Relaxed crystal structures

BN (P63mc), relaxed in HSE06+D3:
{"group": "P6_3mc", "cell": {"a": 2.524, "c": 4.172}, "sites": [["B", "2b", "1/3", "2/3", 0], ["N", "2b", "1/3", "2/3", 0.3746]]}

BN (P63mc), relaxed in HSE06+D3:
{"group": "P6_3mc", "cell": {"a": 2.528, "c": 8.305}, "sites": [["B", "2a", 0, 0, 0], ["B", "2b", "1/3", "2/3", 0.2493], ["N", "2a", 0, 0, 0.1866], ["N", "2b", "1/3", "2/3", 0.4375]]}

BN (R3m), relaxed in HSE06+D3:
{"group": "R3m", "cell": {"a": 2.526, "c": 18.717}, "sites": [["B", "3a", 0, 0, 0], ["B", "3a", 0, 0, 0.2221], ["B", "3a", 0, 0, 0.7773], ["N", "3a", 0, 0, 0.0828], ["N", "3a", 0, 0, 0.3056], ["N", "3a", 0, 0, 0.8608]]}

BN (Pbam), relaxed in HSE06+D3:
{"group": "Pbam", "cell": {"a": 8.782, "b": 4.237, "c": 2.525}, "sites": [["B", "4g", 0.0883, 0.3288, 0], ["N", "4g", 0.0886, 0.7005, 0], ["B", "4h", 0.166, 0.8286, 0.5], ["N", "4h", 0.166, 0.2, 0.5]]}

BN (P63mc), relaxed in HSE06+D3:
{"group": "P6_3mc", "cell": {"a": 2.526, "c": 16.65}, "sites": [["B", "2a", 0, 0, 0], ["B", "2b", "1/3", "2/3", 0.1244], ["B", "2a", 0, 0, 0.2497], ["B", "2b", "1/3", "2/3", 0.375], ["N", "2a", 0, 0, 0.0931], ["N", "2b", "1/3", "2/3", 0.2183], ["N", "2a", 0, 0, 0.3436], ["N", "2b", "1/3", "2/3", 0.4688]]}

BN (R3m), relaxed in HSE06+D3:
{"group": "R3m", "cell": {"a": 2.525, "c": 31.234}, "sites": [["B", "3a", 0, 0, 0], ["B", "3a", 0, 0, 0.1331], ["B", "3a", 0, 0, 0.2667], ["B", "3a", 0, 0, 0.733], ["B", "3a", 0, 0, 0.8666], ["N", "3a", 0, 0, 0.0496], ["N", "3a", 0, 0, 0.1831], ["N", "3a", 0, 0, 0.3167], ["N", "3a", 0, 0, 0.783], ["N", "3a", 0, 0, 0.9166]]}
